Relaxed point defects in ZrCr4N5 (I4/m)

Each is one defect in a periodic cell, named by the atoms that it adds and removes. Nearby atoms may have rearranged, and its site needn't be the most stable one. Unless it was free, the lattice is the bulk crystal's, which may come from another functional.

One interstitial H atom (Cr24HN30Zr6, net moment 0.4 μB), relaxed in PBEsol with the lattice free:
61
Lattice="3.2465 3.315 -6.3843 -3.3548 -3.267 -6.4154 -6.6203 6.6009 -0.0813" pbc="T T T"
N -3.416 3.364 -12.798
Cr -6.182 4.46 -10.939
N -4.093 5.433 -10.803
N -6.708 6.615 -10.807
N -2.692 1.304 -10.681
Cr -0.783 2.148 -10.7
Zr -3.392 3.31 -10.672
H -4.737 5.211 -9.982
Cr -7.945 3.966 -8.699
N -5.91 4.607 -8.654
Zr -6.67 6.634 -8.673
N -2.141 -0.7 -8.589
N -4.603 0.795 -8.559
N -0.775 2.083 -8.571
Cr 1.188 2.725 -8.553
N -4.606 7.363 -8.642
Cr -2.681 1.242 -8.543
Cr -5.383 2.741 -8.524
N -3.376 3.392 -8.53
Cr -1.339 3.948 -8.533
N -2.141 5.899 -8.512
Cr -3.995 5.493 -8.255
N -7.902 4.095 -6.551
Cr -5.983 4.527 -6.591
Cr -4.663 7.247 -6.582
N -4.065 -1.209 -6.451
Cr -2.099 -0.571 -6.481
N -0.07 0.031 -6.458
Cr -7.361 2.149 -6.475
N -2.663 7.868 -6.504
Cr -4.637 0.656 -6.411
N -2.661 1.286 -6.424
Cr -0.746 2.123 -6.432
N -5.44 2.598 -6.424
N 1.17 2.575 -6.43
Zr -3.366 3.316 -6.39
N -1.29 4.074 -6.401
Cr 0.626 4.527 -6.424
N -4.099 5.391 -6.329
Cr -2.086 6.012 -6.32
Cr -7.939 4.023 -4.479
N -5.945 4.573 -4.366
N -4.636 7.354 -4.38
N -2.116 -0.718 -4.313
Zr -0.037 0.018 -4.317
N -4.575 0.773 -4.285
Cr -2.657 1.219 -4.286
N -0.749 2.068 -4.302
Cr 1.208 2.715 -4.307
N -3.342 3.324 -4.261
Cr -1.316 3.925 -4.267
N -2.125 5.875 -4.259
Cr -5.363 2.715 -4.232
Cr -4.029 5.422 -4.215
Cr -5.964 4.512 -2.31
N -6.636 6.609 -2.267
Cr -0.708 2.115 -2.173
N -4.03 5.374 -2.151
N -2.619 1.269 -2.149
Zr -3.329 3.322 -2.132
Zr -0.002 0.016 -0.054
